Relaxed crystal structures

Ca4Ta2O9 (P21/c), relaxed in r2SCAN:
{"group": "P2_1/c", "cell": {"a": 9.806, "b": 5.52, "c": 17.349, "beta": 125.49}, "sites": [["Ca", "2a", 0, 0, 0], ["Ca", "2d", 0.5, 0.5, 0], ["Ca", "4e", 0.2657, 0.5182, 0.0715], ["Ca", "4e", 0.2436, 0.5194, 0.395], ["Ca", "4e", 0.2437, 0.5031, 0.7291], ["Ta", "4e", 1.0025, 0.5079, 0.1642], ["Ta", "4e", 0.4961, 0.0105, 0.1641], ["O", "4e", 0.2704, 0.1182, 0.1069], ["O", "4e", 0.0806, 0.6783, 0.1013], ["O", "4e", 0.9566, 0.2101, 0.0964], ["O", "4e", 0.775, 0.6152, 0.0762], ["O", "4e", 0.4345, 0.8298, 0.0533], ["O", "4e", 0.5606, 0.2962, 0.1293], ["O", "4e", 0.2537, 0.4077, 0.2651], ["O", "4e", 0.0462, 0.801, 0.2502], ["O", "4e", 0.4552, 0.7089, 0.2176]]}

Ca3WO6 (P21/c), relaxed in HSEsol:
{"group": "P2_1/n", "cell": {"a": 5.483, "b": 5.765, "c": 7.926, "beta": 90.3}, "sites": [["W", "2a", 0, 0, 0], ["Ca", "2d", 0, 0, 0.5], ["Ca", "4e", 0.5167, 0.9421, 0.2426], ["O", "4e", 0.1157, 0.0554, 0.2243], ["O", "4e", 0.7168, 0.1759, 0.0499], ["O", "4e", 0.1676, 0.274, 0.9271]]}

Ca4Ta2O9 (P21/c), relaxed in r2SCAN:
{"group": "P2_1/c", "cell": {"a": 16.667, "b": 5.746, "c": 9.668, "beta": 124.34}, "sites": [["Ca", "2a", 0, 0, 0], ["Ca", "2d", 0.5, 0.5, 0], ["Ca", "4e", 0.2551, 0.9467, 0.2423], ["Ca", "4e", 0.592, 0.947, 0.2558], ["Ca", "4e", 0.9189, 0.9417, 0.2565], ["Ta", "4e", 0.1641, 0.5083, 0.99], ["Ta", "4e", 0.3353, 0.0072, -0.0053], ["O", "4e", 0.1305, 0.0451, 0.2676], ["O", "4e", 0.9078, 0.2073, 0.0635], ["O", "4e", 0.056, 0.3301, 0.9511], ["O", "4e", 0.5551, 0.5459, 0.2775], ["O", "4e", 0.6329, 0.7162, 0.0747], ["O", "4e", 0.4041, 0.8139, 0.9333], ["O", "4e", 0.2163, 0.5376, 0.2417], ["O", "4e", 0.284, 0.7127, 0.0494], ["O", "4e", 0.2517, 0.2068, 0.0481]]}
